Relaxed structures: Fm-3m Rb2PtCl6(100) on Fm-3m TmN(100)

1 cell of Rb2PtCl6(100) on 4 of TmN(100), with [01-1] along [011]; the film is strained by −2.9% and −2.9% in the plane and +2.6% along its normal. The learned potential PET-MAD placed the film on the substrate, for up to three pairs of terminations. DFT then relaxed up to 6 Å on each side of the interface, with the rest of the substrate held and the rest of the film rigid, and the same atoms of each slab alone.

The interface (24 Cl, 40 N, 4 Pt, 8 Rb and 40 Tm atoms), relaxed in r2SCAN+rVV10:
116
Lattice="6.755 0 0 0 6.755 0 0 0 57.6" pbc="T T F"
Tm 1.689 1.687 6.573
Tm 5.066 1.687 6.573
N 3.374 3.375 6.625
N 6.752 3.375 6.625
Tm 1.689 5.064 6.573
Tm 5.066 5.064 6.573
N 3.374 6.753 6.625
N 6.752 6.753 6.625
Tm 0.001 -0.001 8.994
Tm 3.379 -0.001 8.994
N 1.686 1.689 8.975
N 5.063 1.689 8.975
Tm 0.001 3.377 8.994
Tm 3.379 3.377 8.994
N 1.686 5.067 8.975
N 5.063 5.067 8.975
N 0 0 11.485
N 3.377 0 11.485
Tm 1.689 1.689 11.485
Tm 5.066 1.689 11.485
N 0 3.377 11.485
N 3.377 3.377 11.485
Tm 1.689 5.066 11.485
Tm 5.066 5.066 11.485
Tm 0 0 13.873
Tm 3.377 0 13.873
N 1.689 1.689 13.873
N 5.066 1.689 13.873
Tm 0 3.377 13.873
Tm 3.377 3.377 13.873
N 1.689 5.066 13.873
N 5.066 5.066 13.873
N 0 0 16.262
N 3.377 0 16.262
Tm 1.689 1.689 16.262
Tm 5.066 1.689 16.262
N 0 3.377 16.262
N 3.377 3.377 16.262
Tm 1.689 5.066 16.262
Tm 5.066 5.066 16.262
Tm 0 0 18.65
Tm 3.377 0 18.65
N 1.689 1.689 18.65
N 5.066 1.689 18.65
Tm 0 3.377 18.65
Tm 3.377 3.377 18.65
N 1.689 5.066 18.65
N 5.066 5.066 18.65
N 0 0 21.038
N 3.377 0 21.038
Tm 1.689 1.689 21.038
Tm 5.066 1.689 21.038
N 0 3.377 21.038
N 3.377 3.377 21.038
Tm 1.689 5.066 21.038
Tm 5.066 5.066 21.038
Tm 0 0 23.426
Tm 3.377 0 23.426
N 1.689 1.689 23.426
N 5.066 1.689 23.426
Tm 0 3.377 23.426
Tm 3.377 3.377 23.426
N 1.689 5.066 23.426
N 5.066 5.066 23.426
N 3.373 0.004 25.836
Tm 1.7 1.689 25.824
Tm 5.051 1.689 25.809
N 0 3.382 25.825
N 3.373 3.374 25.836
Tm 1.703 5.066 25.817
Tm 5.049 5.066 25.814
N -0.001 6.751 25.825
N 1.659 1.689 28.13
N 5.081 1.69 28.074
Tm 6.748 3.389 28.1
N 1.69 5.067 28.112
N 5.056 5.067 28.099
Tm 6.747 6.743 28.099
Tm 3.381 3.377 28.206
Tm 3.381 6.754 28.207
Cl 4.021 1.674 30.92
Rb 0.624 1.672 31.355
Pt 3.941 1.672 33.32
Cl 5.569 0.005 33.356
Cl 2.323 3.347 33.353
Cl 5.57 3.337 33.358
Cl 2.323 6.751 33.351
Cl 3.935 1.67 35.673
Rb 0.556 1.671 35.904
Rb 3.937 5.048 35.885
Cl 0.556 5.048 36.067
Cl 2.184 3.387 38.402
Cl 5.651 3.418 38.4
Pt 0.556 5.049 38.399
Cl 2.218 6.678 38.397
Cl 5.679 6.709 38.401
Cl 0.556 5.05 40.733
Rb 0.556 1.672 40.921
Rb 3.934 5.049 40.927
Cl 3.933 1.67 41.113
Cl 2.273 0.041 43.448
Cl 5.562 0.01 43.449
Pt 3.934 1.672 43.447
Cl 2.301 3.331 43.448
Cl 5.596 3.3 43.444
Cl 3.935 1.671 45.782
Rb 0.559 1.667 46.013
Rb 3.934 5.047 45.976
Cl 0.559 5.047 46.239
Cl 2.189 3.377 48.542
Cl 5.672 3.386 48.537
Cl 2.202 6.7 48.544
Cl 5.681 6.71 48.547
Pt 0.559 5.045 48.568
Rb 3.936 5.034 50.656
Cl 0.556 5.043 50.927

The strained slab of Fm-3m Rb2PtCl6(100) alone (24 Cl, 4 Pt and 8 Rb atoms), relaxed in r2SCAN+rVV10:
36
Lattice="6.755 0 0 0 6.755 0 0 0 33.6" pbc="T T F"
Cl 3.908 1.702 6.828
Rb 0.53 1.719 7.074
Cl 2.269 0.026 9.191
Cl 5.545 0.022 9.189
Pt 3.909 1.678 9.176
Cl 2.274 3.336 9.223
Cl 5.546 3.333 9.223
Cl 3.91 1.659 11.505
Rb 3.909 5.048 11.716
Rb 0.532 1.672 11.753
Cl 0.531 5.053 11.94
Cl 2.16 3.392 14.274
Cl 5.626 3.422 14.272
Pt 0.531 5.053 14.271
Cl 2.194 6.682 14.269
Cl 5.654 6.713 14.273
Cl 0.532 5.054 16.606
Rb 0.531 1.676 16.793
Rb 3.909 5.053 16.799
Cl 3.908 1.675 16.985
Cl 2.249 0.045 19.32
Cl 5.537 0.014 19.321
Pt 3.909 1.676 19.319
Cl 2.277 3.335 19.32
Cl 5.571 3.304 19.316
Cl 3.91 1.675 21.654
Rb 3.91 5.051 21.848
Rb 0.534 1.672 21.885
Cl 0.534 5.051 22.111
Cl 2.164 3.382 24.415
Cl 5.648 3.391 24.409
Pt 0.534 5.05 24.44
Cl 2.177 6.704 24.416
Cl 5.657 6.714 24.419
Rb 3.911 5.038 26.528
Cl 0.531 5.048 26.8
